Relaxed surfaces of Fe2B7 (Pbam)

Miller indices refer to the conventional cell with roughly a = 10.6 Å, b = 16.9 Å, c = 2.9 Å. A slab's termination, or an adsorbate's site, needn't be the most stable one. Unless it was free, the lattice is the bulk crystal's, which may come from another functional.

A (010) slab with H added as an adsorbate (112 B, 32 Fe and 1 H atoms, net moment 2.4 μB), relaxed in r2SCAN with the first 116 atoms held:
145
Lattice="5.7334 0 0 0 10.5785 0 0 0 31.0241" pbc="T T F"
B 1.433 10.156 5.885
B 4.3 10.156 5.885
Fe 0 1.12 6.007
Fe 2.867 1.12 6.007
B 1.433 8.377 6.201
B 4.3 8.377 6.201
B 0 7.521 6.484
B 2.867 7.521 6.484
B 0 3.116 7.065
B 2.867 3.116 7.065
B 1.433 2.109 7.165
B 4.3 2.109 7.165
Fe 0 9.472 7.204
Fe 2.867 9.472 7.204
B 1.433 0.429 7.445
B 4.3 0.429 7.445
B 0 4.653 7.578
B 2.867 4.653 7.578
B 0 6.288 7.567
B 2.867 6.288 7.567
B 1.433 5.527 8.353
B 4.3 5.527 8.353
Fe 1.433 7.77 8.57
Fe 4.3 7.77 8.57
Fe 1.433 3.368 8.755
Fe 4.3 3.368 8.755
B 1.433 10.014 8.865
B 4.3 10.014 8.865
B 1.433 1.312 9.015
B 4.3 1.312 9.015
B 0 9.116 9.382
B 2.867 9.116 9.382
B 0 2.198 9.675
B 2.867 2.198 9.675
B 1.433 4.818 10.042
B 4.3 4.818 10.042
B 1.433 6.434 9.995
B 4.3 6.434 9.995
B 0 7.537 10.226
B 2.867 7.537 10.226
Fe 0 0.337 10.395
Fe 2.867 0.337 10.395
B 0 3.762 10.359
B 2.867 3.762 10.359
Fe 0 5.626 11.36
Fe 2.867 5.626 11.36
B 0 9.051 11.396
B 2.867 9.051 11.396
B 0 2.247 11.529
B 2.867 2.247 11.529
B 1.433 10.108 11.712
B 4.3 10.108 11.712
B 1.433 1.145 11.76
B 4.3 1.145 11.76
B 0 7.487 12.08
B 2.867 7.487 12.08
B 0 3.827 12.372
B 2.867 3.827 12.372
B 1.433 6.601 12.74
B 4.3 6.601 12.74
B 1.433 4.725 12.89
B 4.3 4.725 12.89
Fe 1.433 8.691 13.06
Fe 4.3 8.691 13.06
Fe 1.433 2.471 13.158
Fe 4.3 2.471 13.158
B 1.433 0.268 13.411
B 4.3 0.268 13.411
B 0 1.062 14.191
B 2.867 1.062 14.191
B 0 9.972 14.212
B 2.867 9.972 14.212
B 1.433 5.686 14.312
B 4.3 5.686 14.312
B 1.433 7.341 14.5
B 4.3 7.341 14.5
Fe 0 4.126 14.558
Fe 2.867 4.126 14.558
B 0 8.34 14.746
B 2.867 8.34 14.746
B 0 2.238 15.502
B 2.867 2.238 15.502
B 1.433 3.237 15.747
B 4.3 3.237 15.747
Fe 0 6.453 15.689
Fe 2.867 6.453 15.689
B 1.433 4.892 15.935
B 4.3 4.892 15.935
B 0 0.607 16.035
B 2.867 0.607 16.035
B 0 9.516 16.056
B 2.867 9.516 16.056
B 1.433 10.31 16.836
B 4.3 10.31 16.836
Fe 1.433 8.107 17.089
Fe 4.3 8.107 17.089
Fe 1.433 1.887 17.187
Fe 4.3 1.887 17.187
B 1.433 5.854 17.357
B 4.3 5.854 17.357
B 1.433 3.978 17.507
B 4.3 3.978 17.507
B 0 6.752 17.875
B 2.867 6.752 17.875
B 0 3.091 18.167
B 2.867 3.091 18.167
B 1.433 0.471 18.535
B 4.3 0.471 18.535
B 1.433 9.434 18.487
B 4.3 9.434 18.487
B 0 8.331 18.718
B 2.867 8.331 18.718
B 0 1.528 18.851
B 2.867 1.528 18.851
Fe 0 4.952 18.887
Fe 2.867 4.952 18.887
Fe 0 10.241 19.826
Fe 2.867 10.241 19.825
B 0 6.865 19.918
B 2.867 6.861 19.917
B 0 3.012 20.017
B 2.867 3.016 20.015
B 1.432 4.127 20.231
B 4.302 4.127 20.231
B 1.431 5.776 20.194
B 4.303 5.776 20.194
B 0 8.426 20.743
B 2.867 8.429 20.732
B 0 1.429 20.887
B 2.867 1.427 20.879
B 1.432 0.446 21.333
B 4.301 0.446 21.333
B 1.432 9.377 21.284
B 4.302 9.377 21.284
Fe 1.445 2.739 21.635
Fe 4.289 2.739 21.635
Fe 1.448 7.174 21.581
Fe 4.286 7.174 21.581
B 1.428 4.978 21.831
B 4.306 4.978 21.831
B 2.867 4.147 22.433
B 2.867 5.805 22.414
B 0 5.778 22.528
B 0 4.174 22.552
H 0 4.977 23.669

A (010) slab with CO added as an adsorbate (112 B, 1 C, 32 Fe and 1 O atoms, net moment 0.9 μB), relaxed in r2SCAN with the first 114 atoms held:
146
Lattice="5.7334 0 0 0 10.5785 0 0 0 31.0241" pbc="T T F"
B 0 4.138 6.078
B 2.867 4.138 6.078
B 0 5.813 6.099
B 2.867 5.813 6.099
B 1.433 4.977 6.633
B 4.3 4.977 6.633
Fe 1.433 2.739 6.892
Fe 4.3 2.739 6.892
Fe 1.433 7.17 6.948
Fe 4.3 7.17 6.948
B 1.433 0.446 7.196
B 4.3 0.446 7.196
B 1.433 9.375 7.244
B 4.3 9.375 7.244
B 0 1.427 7.65
B 2.867 1.427 7.65
B 0 8.427 7.794
B 2.867 8.427 7.794
B 1.433 4.126 8.288
B 4.3 4.126 8.288
B 1.433 5.775 8.329
B 4.3 5.775 8.329
B 0 3.013 8.512
B 2.867 3.013 8.512
B 0 6.861 8.614
B 2.867 6.861 8.614
Fe 0 10.24 8.7
Fe 2.867 10.24 8.7
Fe 0 4.952 9.637
Fe 2.867 4.952 9.637
B 0 1.528 9.673
B 2.867 1.528 9.673
B 0 8.331 9.806
B 2.867 8.331 9.806
B 1.433 0.471 9.989
B 4.3 0.471 9.989
B 1.433 9.434 10.037
B 4.3 9.434 10.037
B 0 3.091 10.357
B 2.867 3.091 10.357
B 0 6.752 10.649
B 2.867 6.752 10.649
B 1.433 3.978 11.017
B 4.3 3.978 11.017
B 1.433 5.854 11.167
B 4.3 5.854 11.167
Fe 1.433 1.887 11.337
Fe 4.3 1.887 11.337
Fe 1.433 8.107 11.435
Fe 4.3 8.107 11.435
B 1.433 10.31 11.688
B 4.3 10.31 11.688
B 0 0.607 12.489
B 2.867 0.607 12.489
B 0 9.516 12.468
B 2.867 9.516 12.468
B 1.433 4.892 12.589
B 4.3 4.892 12.589
B 1.433 3.237 12.777
B 4.3 3.237 12.777
Fe 0 6.453 12.835
Fe 2.867 6.453 12.835
B 0 2.238 13.023
B 2.867 2.238 13.023
B 0 8.34 13.779
B 2.867 8.34 13.779
Fe 0 4.126 13.966
Fe 2.867 4.126 13.966
B 1.433 7.341 14.024
B 4.3 7.341 14.024
B 1.433 5.686 14.212
B 4.3 5.686 14.212
B 0 1.062 14.334
B 2.867 1.062 14.334
B 0 9.972 14.312
B 2.867 9.972 14.312
B 1.433 0.268 15.113
B 4.3 0.268 15.113
Fe 1.433 2.471 15.366
Fe 4.3 2.471 15.366
Fe 1.433 8.691 15.464
Fe 4.3 8.691 15.464
B 1.433 4.725 15.634
B 4.3 4.725 15.634
B 1.433 6.601 15.784
B 4.3 6.601 15.784
B 0 3.827 16.152
B 2.867 3.827 16.152
B 0 7.487 16.444
B 2.867 7.487 16.444
B 1.433 1.145 16.764
B 4.3 1.145 16.764
B 1.433 10.108 16.812
B 4.3 10.108 16.812
B 0 2.247 16.995
B 2.867 2.247 16.995
B 0 9.051 17.128
B 2.867 9.051 17.128
Fe 0 5.626 17.164
Fe 2.867 5.626 17.164
Fe 0 0.337 18.129
Fe 2.867 0.337 18.129
B 0 3.762 18.165
B 2.867 3.762 18.165
B 0 7.537 18.299
B 2.867 7.537 18.299
B 1.433 4.818 18.482
B 4.3 4.818 18.482
B 1.433 6.434 18.529
B 4.3 6.434 18.529
B 0 2.198 18.849
B 2.867 2.198 18.849
B 0 9.116 19.142
B 2.867 9.116 19.142
B 1.435 1.316 19.524
B 4.299 1.316 19.524
B 1.435 10.057 19.644
B 4.298 10.057 19.643
Fe 1.423 3.37 19.771
Fe 4.311 3.37 19.772
Fe 1.413 7.781 19.952
Fe 4.321 7.781 19.952
B 1.437 5.528 20.169
B 4.296 5.528 20.169
B 0 4.656 20.936
B 0 6.283 20.946
B 2.867 4.654 20.954
B 2.867 6.288 20.969
B 1.449 0.441 21.094
B 4.285 0.441 21.093
Fe 2.867 9.46 21.261
B 1.435 2.108 21.353
B 4.298 2.107 21.353
B 0 3.123 21.452
B 2.867 3.121 21.479
Fe 0 9.505 21.458
B 0.001 7.527 21.994
B 2.867 7.508 22.076
B 1.447 8.375 22.32
B 4.287 8.374 22.318
Fe 2.866 1.137 22.546
Fe 0 1.17 22.492
B 1.568 10.148 22.639
B 4.166 10.149 22.638
C 2.863 1.837 24.168
O 2.86 2.26 25.233

A (010) slab with CO added as an adsorbate (112 B, 1 C, 32 Fe and 1 O atoms, net moment 2.4 μB), relaxed in r2SCAN with the first 116 atoms held:
146
Lattice="5.7334 0 0 0 10.5785 0 0 0 31.0241" pbc="T T F"
B 1.433 10.156 5.885
B 4.3 10.156 5.885
Fe 0 1.12 6.007
Fe 2.867 1.12 6.007
B 1.433 8.377 6.201
B 4.3 8.377 6.201
B 0 7.521 6.484
B 2.867 7.521 6.484
B 0 3.116 7.065
B 2.867 3.116 7.065
B 1.433 2.109 7.165
B 4.3 2.109 7.165
Fe 0 9.472 7.204
Fe 2.867 9.472 7.204
B 1.433 0.429 7.445
B 4.3 0.429 7.445
B 0 4.653 7.578
B 2.867 4.653 7.578
B 0 6.288 7.567
B 2.867 6.288 7.567
B 1.433 5.527 8.353
B 4.3 5.527 8.353
Fe 1.433 7.77 8.57
Fe 4.3 7.77 8.57
Fe 1.433 3.368 8.755
Fe 4.3 3.368 8.755
B 1.433 10.014 8.865
B 4.3 10.014 8.865
B 1.433 1.312 9.015
B 4.3 1.312 9.015
B 0 9.116 9.382
B 2.867 9.116 9.382
B 0 2.198 9.675
B 2.867 2.198 9.675
B 1.433 4.818 10.042
B 4.3 4.818 10.042
B 1.433 6.434 9.995
B 4.3 6.434 9.995
B 0 7.537 10.226
B 2.867 7.537 10.226
Fe 0 0.337 10.395
Fe 2.867 0.337 10.395
B 0 3.762 10.359
B 2.867 3.762 10.359
Fe 0 5.626 11.36
Fe 2.867 5.626 11.36
B 0 9.051 11.396
B 2.867 9.051 11.396
B 0 2.247 11.529
B 2.867 2.247 11.529
B 1.433 10.108 11.712
B 4.3 10.108 11.712
B 1.433 1.145 11.76
B 4.3 1.145 11.76
B 0 7.487 12.08
B 2.867 7.487 12.08
B 0 3.827 12.372
B 2.867 3.827 12.372
B 1.433 6.601 12.74
B 4.3 6.601 12.74
B 1.433 4.725 12.89
B 4.3 4.725 12.89
Fe 1.433 8.691 13.06
Fe 4.3 8.691 13.06
Fe 1.433 2.471 13.158
Fe 4.3 2.471 13.158
B 1.433 0.268 13.411
B 4.3 0.268 13.411
B 0 1.062 14.191
B 2.867 1.062 14.191
B 0 9.972 14.212
B 2.867 9.972 14.212
B 1.433 5.686 14.312
B 4.3 5.686 14.312
B 1.433 7.341 14.5
B 4.3 7.341 14.5
Fe 0 4.126 14.558
Fe 2.867 4.126 14.558
B 0 8.34 14.746
B 2.867 8.34 14.746
B 0 2.238 15.502
B 2.867 2.238 15.502
B 1.433 3.237 15.747
B 4.3 3.237 15.747
Fe 0 6.453 15.689
Fe 2.867 6.453 15.689
B 1.433 4.892 15.935
B 4.3 4.892 15.935
B 0 0.607 16.035
B 2.867 0.607 16.035
B 0 9.516 16.056
B 2.867 9.516 16.056
B 1.433 10.31 16.836
B 4.3 10.31 16.836
Fe 1.433 8.107 17.089
Fe 4.3 8.107 17.089
Fe 1.433 1.887 17.187
Fe 4.3 1.887 17.187
B 1.433 5.854 17.357
B 4.3 5.854 17.357
B 1.433 3.978 17.507
B 4.3 3.978 17.507
B 0 6.752 17.875
B 2.867 6.752 17.875
B 0 3.091 18.167
B 2.867 3.091 18.167
B 1.433 0.471 18.535
B 4.3 0.471 18.535
B 1.433 9.434 18.487
B 4.3 9.434 18.487
B 0 8.331 18.718
B 2.867 8.331 18.718
B 0 1.528 18.851
B 2.867 1.528 18.851
Fe 0 4.952 18.887
Fe 2.867 4.952 18.887
Fe 0 10.241 19.823
Fe 2.867 10.242 19.823
B 0 6.865 19.907
B 2.867 6.855 19.91
B 0 3.01 20.014
B 2.867 3.021 20.008
B 1.429 4.126 20.237
B 4.305 4.126 20.237
B 1.425 5.774 20.198
B 4.309 5.773 20.198
B 0 8.434 20.73
B 2.867 8.425 20.723
B 0 1.428 20.885
B 2.867 1.428 20.863
B 1.429 0.445 21.333
B 4.305 0.445 21.332
B 1.436 9.379 21.282
B 4.298 9.379 21.282
Fe 1.462 2.726 21.612
Fe 4.271 2.726 21.612
Fe 1.435 7.17 21.573
Fe 4.299 7.17 21.573
B 1.438 4.983 21.882
B 4.295 4.983 21.883
B 2.866 4.147 22.437
B 0 5.91 22.405
B 2.866 5.814 22.454
B 0 4.208 22.616
C 0.003 3.891 24.059
O 0.005 3.617 25.168

A (010) slab (112 B and 32 Fe atoms, net moment 3.1 μB), relaxed in r2SCAN with the first 114 atoms held:
144
Lattice="5.7334 0 0 0 10.5785 0 0 0 31.0241" pbc="T T F"
B 0 4.138 6.078
B 2.867 4.138 6.078
B 0 5.813 6.099
B 2.867 5.813 6.099
B 1.433 4.977 6.633
B 4.3 4.977 6.633
Fe 1.433 2.739 6.892
Fe 4.3 2.739 6.892
Fe 1.433 7.17 6.948
Fe 4.3 7.17 6.948
B 1.433 0.446 7.196
B 4.3 0.446 7.196
B 1.433 9.375 7.244
B 4.3 9.375 7.244
B 0 1.427 7.65
B 2.867 1.427 7.65
B 0 8.427 7.794
B 2.867 8.427 7.794
B 1.433 4.126 8.288
B 4.3 4.126 8.288
B 1.433 5.775 8.329
B 4.3 5.775 8.329
B 0 3.013 8.512
B 2.867 3.013 8.512
B 0 6.861 8.614
B 2.867 6.861 8.614
Fe 0 10.24 8.7
Fe 2.867 10.24 8.7
Fe 0 4.952 9.637
Fe 2.867 4.952 9.637
B 0 1.528 9.673
B 2.867 1.528 9.673
B 0 8.331 9.806
B 2.867 8.331 9.806
B 1.433 0.471 9.989
B 4.3 0.471 9.989
B 1.433 9.434 10.037
B 4.3 9.434 10.037
B 0 3.091 10.357
B 2.867 3.091 10.357
B 0 6.752 10.649
B 2.867 6.752 10.649
B 1.433 3.978 11.017
B 4.3 3.978 11.017
B 1.433 5.854 11.167
B 4.3 5.854 11.167
Fe 1.433 1.887 11.337
Fe 4.3 1.887 11.337
Fe 1.433 8.107 11.435
Fe 4.3 8.107 11.435
B 1.433 10.31 11.688
B 4.3 10.31 11.688
B 0 0.607 12.489
B 2.867 0.607 12.489
B 0 9.516 12.468
B 2.867 9.516 12.468
B 1.433 4.892 12.589
B 4.3 4.892 12.589
B 1.433 3.237 12.777
B 4.3 3.237 12.777
Fe 0 6.453 12.835
Fe 2.867 6.453 12.835
B 0 2.238 13.023
B 2.867 2.238 13.023
B 0 8.34 13.779
B 2.867 8.34 13.779
Fe 0 4.126 13.966
Fe 2.867 4.126 13.966
B 1.433 7.341 14.024
B 4.3 7.341 14.024
B 1.433 5.686 14.212
B 4.3 5.686 14.212
B 0 1.062 14.334
B 2.867 1.062 14.334
B 0 9.972 14.312
B 2.867 9.972 14.312
B 1.433 0.268 15.113
B 4.3 0.268 15.113
Fe 1.433 2.471 15.366
Fe 4.3 2.471 15.366
Fe 1.433 8.691 15.464
Fe 4.3 8.691 15.464
B 1.433 4.725 15.634
B 4.3 4.725 15.634
B 1.433 6.601 15.784
B 4.3 6.601 15.784
B 0 3.827 16.152
B 2.867 3.827 16.152
B 0 7.487 16.444
B 2.867 7.487 16.444
B 1.433 1.145 16.764
B 4.3 1.145 16.764
B 1.433 10.108 16.812
B 4.3 10.108 16.812
B 0 2.247 16.995
B 2.867 2.247 16.995
B 0 9.051 17.128
B 2.867 9.051 17.128
Fe 0 5.626 17.164
Fe 2.867 5.626 17.164
Fe 0 0.337 18.129
Fe 2.867 0.337 18.129
B 0 3.762 18.165
B 2.867 3.762 18.165
B 0 7.537 18.299
B 2.867 7.537 18.299
B 1.433 4.818 18.482
B 4.3 4.818 18.482
B 1.433 6.434 18.529
B 4.3 6.434 18.529
B 0 2.198 18.849
B 2.867 2.198 18.849
B 0 9.116 19.142
B 2.867 9.116 19.142
B 1.434 1.323 19.527
B 4.299 1.323 19.526
B 1.434 10.058 19.649
B 4.299 10.057 19.648
Fe 1.434 3.371 19.773
Fe 4.299 3.371 19.773
Fe 1.433 7.775 19.957
Fe 4.3 7.776 19.954
B 1.433 5.53 20.172
B 4.3 5.531 20.172
B 0 4.66 20.949
B 2.867 4.661 20.947
B 2.867 6.295 20.955
B 5.733 6.294 20.956
B 1.434 0.441 21.088
B 4.299 0.441 21.086
Fe 2.868 9.483 21.316
Fe 5.732 9.484 21.316
B 1.433 2.122 21.374
B 4.3 2.122 21.373
B 0 3.127 21.468
B 2.867 3.128 21.467
B 0.002 7.532 22.03
B 2.863 7.531 22.033
B 1.433 8.39 22.32
B 4.3 8.383 22.315
Fe 0 1.128 22.522
Fe 2.866 1.129 22.524
B 1.433 10.162 22.644
B 4.3 10.164 22.642
